Relaxed surfaces of CuSe2 (Pnnm)

Miller indices refer to the conventional cell with roughly a = 5.0 Å, b = 6.2 Å, c = 3.7 Å. A slab's termination, or an adsorbate's site, needn't be the most stable one. Unless it was free, the lattice is the bulk crystal's, which may come from another functional.

A (101) slab (6 Cu and 12 Se atoms), relaxed in RPBE:
18
Lattice="6.3275 0 0 0 6.4016 0 0 0 21.4696" pbc="T T F"
Se 3.906 3.177 7.008
Se 5.585 6.378 7.008
Cu 6.18 2.31 7.793
Cu 3.312 5.51 7.793
Se 2.43 1.62 8.056
Se 0.734 4.821 8.056
Se 5.589 2.3 10.237
Se 3.903 5.5 10.237
Cu 3.164 1.508 10.735
Cu 0 4.709 10.735
Se 0.739 0.717 11.233
Se 2.425 3.917 11.233
Se 3.898 1.396 13.414
Se 5.594 4.597 13.414
Cu 0.148 0.707 13.677
Cu 3.016 3.907 13.677
Se 0.743 3.04 14.461
Se 2.421 6.241 14.461

A (101) slab with CO added as an adsorbate (1 C, 6 Cu, 1 O and 12 Se atoms), relaxed in RPBE with the first 10 atoms held:
20
Lattice="6.3275 0 0 0 6.4016 0 0 0 21.4696" pbc="T T F"
Se 3.906 3.177 5.758
Se 5.585 6.378 5.758
Cu 6.18 2.31 6.543
Cu 3.312 5.51 6.543
Se 2.43 1.62 6.806
Se 0.734 4.821 6.806
Se 5.589 2.3 8.987
Se 3.903 5.5 8.987
Cu 3.164 1.508 9.485
Cu 0 4.709 9.485
Se 0.765 0.724 9.929
Se 2.487 3.967 10.149
Se 3.909 1.332 12.023
Se 5.638 4.666 12.027
Cu 0.117 0.708 12.35
Cu 3.063 3.91 12.719
Se 0.626 3.029 13.138
Se 2.372 6.393 13.218
C 3.61 3.626 14.548
O 3.81 3.523 15.671

A (101) slab with CO added as an adsorbate (1 C, 6 Cu, 1 O and 12 Se atoms), relaxed in RPBE with the first 10 atoms held:
20
Lattice="6.3275 0 0 0 6.4016 0 0 0 21.4696" pbc="T T F"
Se 3.906 3.177 5.758
Se 5.585 6.378 5.758
Cu 6.18 2.31 6.543
Cu 3.312 5.51 6.543
Se 2.43 1.62 6.806
Se 0.734 4.821 6.806
Se 5.589 2.3 8.987
Se 3.903 5.5 8.987
Cu 3.164 1.508 9.485
Cu 0 4.709 9.485
Se 0.74 0.716 9.988
Se 2.424 3.917 9.987
Se 3.897 1.408 12.169
Se 5.594 4.608 12.167
Cu 0.157 0.728 12.43
Cu 3.003 3.93 12.428
Se 0.732 3.056 13.231
Se 2.43 6.258 13.232
C 5.423 6.053 16.773
O 4.698 5.65 17.555
